Relaxed structures from a DFT study of Ru (P63/mmc); under a constant hydrostatic tension of 2 GPa, in tension along [2-1-10]

They can include metastable forms, forms that only their symmetry keeps from distorting, and reference structures, such as a clean host or a free molecule. Many lattices were held, and may come from another functional.

The crystal (Ru), relaxed in r2SCAN with its tensile strain held at 1% and its other strains free, under a hydrostatic tension of 2 GPa:
{"group": "Cmcm", "cell": {"a": 2.737, "b": 4.681, "c": 4.259}, "sites": [["Ru", "4c", 0, 0.1672, 0.75]]}

The crystal (Ru), relaxed in r2SCAN with its tensile strain held at 2.5% and its other strains free, under a hydrostatic tension of 2 GPa:
{"group": "Cmcm", "cell": {"a": 2.778, "b": 4.663, "c": 4.246}, "sites": [["Ru", "4c", 0, 0.1679, 0.75]]}

The crystal (Ru), relaxed in r2SCAN with its tensile strain held at 5% and its other strains free, under a hydrostatic tension of 2 GPa:
{"group": "Cmcm", "cell": {"a": 2.845, "b": 4.635, "c": 4.226}, "sites": [["Ru", "4c", 0, 0.1688, 0.75]]}

The crystal (Ru), relaxed in r2SCAN with its tensile strain held at 7.5% and its other strains free, under a hydrostatic tension of 2 GPa:
{"group": "Cmcm", "cell": {"a": 2.913, "b": 4.603, "c": 4.202}, "sites": [["Ru", "4c", 0, 0.1701, 0.75]]}

The crystal (Ru), relaxed in r2SCAN with its tensile strain held at 10% and its other strains free, under a hydrostatic tension of 2 GPa:
{"group": "Cmcm", "cell": {"a": 2.981, "b": 4.571, "c": 4.178}, "sites": [["Ru", "4c", 0, 0.1716, 0.25]]}

The crystal (Ru), relaxed in r2SCAN with its tensile strain held at 15% and its other strains free, under a hydrostatic tension of 2 GPa:
{"group": "Cmcm", "cell": {"a": 3.116, "b": 4.493, "c": 4.109}, "sites": [["Ru", "4c", 0, 0.1756, 0.75]]}

The crystal (Ru), relaxed in r2SCAN with its tensile strain held at 13.75% and its other strains free, under a hydrostatic tension of 2 GPa:
{"group": "Cmcm", "cell": {"a": 3.083, "b": 4.516, "c": 4.129}, "sites": [["Ru", "4c", 0, 0.1742, 0.75]]}

The crystal (Ru), relaxed in r2SCAN with its tensile strain held at 12.5% and its other strains free, under a hydrostatic tension of 2 GPa:
{"group": "Cmcm", "cell": {"a": 3.049, "b": 4.535, "c": 4.145}, "sites": [["Ru", "4c", 0, 0.1732, 0.75]]}

The crystal (Ru), relaxed in PBEsol with its tensile strain held at 1% and its other strains free, under a hydrostatic tension of 2 GPa:
{"group": "Cmcm", "cell": {"a": 2.724, "b": 4.66, "c": 4.246}, "sites": [["Ru", "4c", 0, 0.3328, 0.25]]}

The crystal (Ru), relaxed in PBEsol with its tensile strain held at 2.5% and its other strains free, under a hydrostatic tension of 2 GPa:
{"group": "Cmcm", "cell": {"a": 2.765, "b": 4.642, "c": 4.233}, "sites": [["Ru", "4c", 0, 0.1679, 0.25]]}

The crystal (Ru), relaxed in PBEsol with its tensile strain held at 5% and its other strains free, under a hydrostatic tension of 2 GPa:
{"group": "Cmcm", "cell": {"a": 2.832, "b": 4.613, "c": 4.212}, "sites": [["Ru", "4c", 0, 0.1689, 0.25]]}

The crystal (Ru), relaxed in PBEsol with its tensile strain held at 7.5% and its other strains free, under a hydrostatic tension of 2 GPa:
{"group": "Cmcm", "cell": {"a": 2.9, "b": 4.581, "c": 4.189}, "sites": [["Ru", "4c", 0, 0.1703, 0.75]]}

The crystal (Ru), relaxed in PBEsol with its tensile strain held at 10% and its other strains free, under a hydrostatic tension of 2 GPa:
{"group": "Cmcm", "cell": {"a": 2.967, "b": 4.549, "c": 4.165}, "sites": [["Ru", "4c", 0, 0.3282, 0.25]]}

The crystal (Ru), relaxed in PBEsol with its tensile strain held at 15% and its other strains free, under a hydrostatic tension of 2 GPa:
{"group": "Cmcm", "cell": {"a": 3.102, "b": 4.469, "c": 4.098}, "sites": [["Ru", "4c", 0, 0.1759, 0.75]]}

The crystal (Ru), relaxed in PBEsol with its tensile strain held at 13.75% and its other strains free, under a hydrostatic tension of 2 GPa:
{"group": "Cmcm", "cell": {"a": 3.068, "b": 4.493, "c": 4.117}, "sites": [["Ru", "4c", 0, 0.3255, 0.25]]}

The crystal (Ru), relaxed in PBEsol with its tensile strain held at 12.5% and its other strains free, under a hydrostatic tension of 2 GPa:
{"group": "Cmcm", "cell": {"a": 3.034, "b": 4.512, "c": 4.133}, "sites": [["Ru", "4c", 0, 0.1735, 0.75]]}

The crystal (Ru), relaxed in RPBE with its tensile strain held at 1% and its other strains free, under a hydrostatic tension of 2 GPa:
{"group": "Cmcm", "cell": {"a": 2.769, "b": 4.737, "c": 4.311}, "sites": [["Ru", "4c", 0, 0.1671, 0.25]]}

The crystal (Ru), relaxed in RPBE with its tensile strain held at 2.5% and its other strains free, under a hydrostatic tension of 2 GPa:
{"group": "Cmcm", "cell": {"a": 2.81, "b": 4.719, "c": 4.299}, "sites": [["Ru", "4c", 0, 0.1678, 0.75]]}

The crystal (Ru), relaxed in RPBE with its tensile strain held at 5% and its other strains free, under a hydrostatic tension of 2 GPa:
{"group": "Cmcm", "cell": {"a": 2.879, "b": 4.69, "c": 4.278}, "sites": [["Ru", "4c", 0, 0.1688, 0.75]]}

The crystal (Ru), relaxed in RPBE with its tensile strain held at 7.5% and its other strains free, under a hydrostatic tension of 2 GPa:
{"group": "Cmcm", "cell": {"a": 2.947, "b": 4.659, "c": 4.255}, "sites": [["Ru", "4c", 0, 0.17, 0.75]]}

The crystal (Ru), relaxed in RPBE with its tensile strain held at 10% and its other strains free, under a hydrostatic tension of 2 GPa:
{"group": "Cmcm", "cell": {"a": 3.016, "b": 4.627, "c": 4.231}, "sites": [["Ru", "4c", 0, 0.1713, 0.75]]}

The crystal (Ru), relaxed in RPBE with its tensile strain held at 15% and its other strains free, under a hydrostatic tension of 2 GPa:
{"group": "Cmcm", "cell": {"a": 3.153, "b": 4.547, "c": 4.163}, "sites": [["Ru", "4c", 0, 0.1753, 0.75]]}

The crystal (Ru), relaxed in RPBE with its tensile strain held at 13.75% and its other strains free, under a hydrostatic tension of 2 GPa:
{"group": "Cmcm", "cell": {"a": 3.119, "b": 4.571, "c": 4.182}, "sites": [["Ru", "4c", 0, 0.1739, 0.75]]}

The crystal (Ru), relaxed in RPBE with its tensile strain held at 12.5% and its other strains free, under a hydrostatic tension of 2 GPa:
{"group": "Cmcm", "cell": {"a": 3.084, "b": 4.59, "c": 4.199}, "sites": [["Ru", "4c", 0, 0.173, 0.75]]}
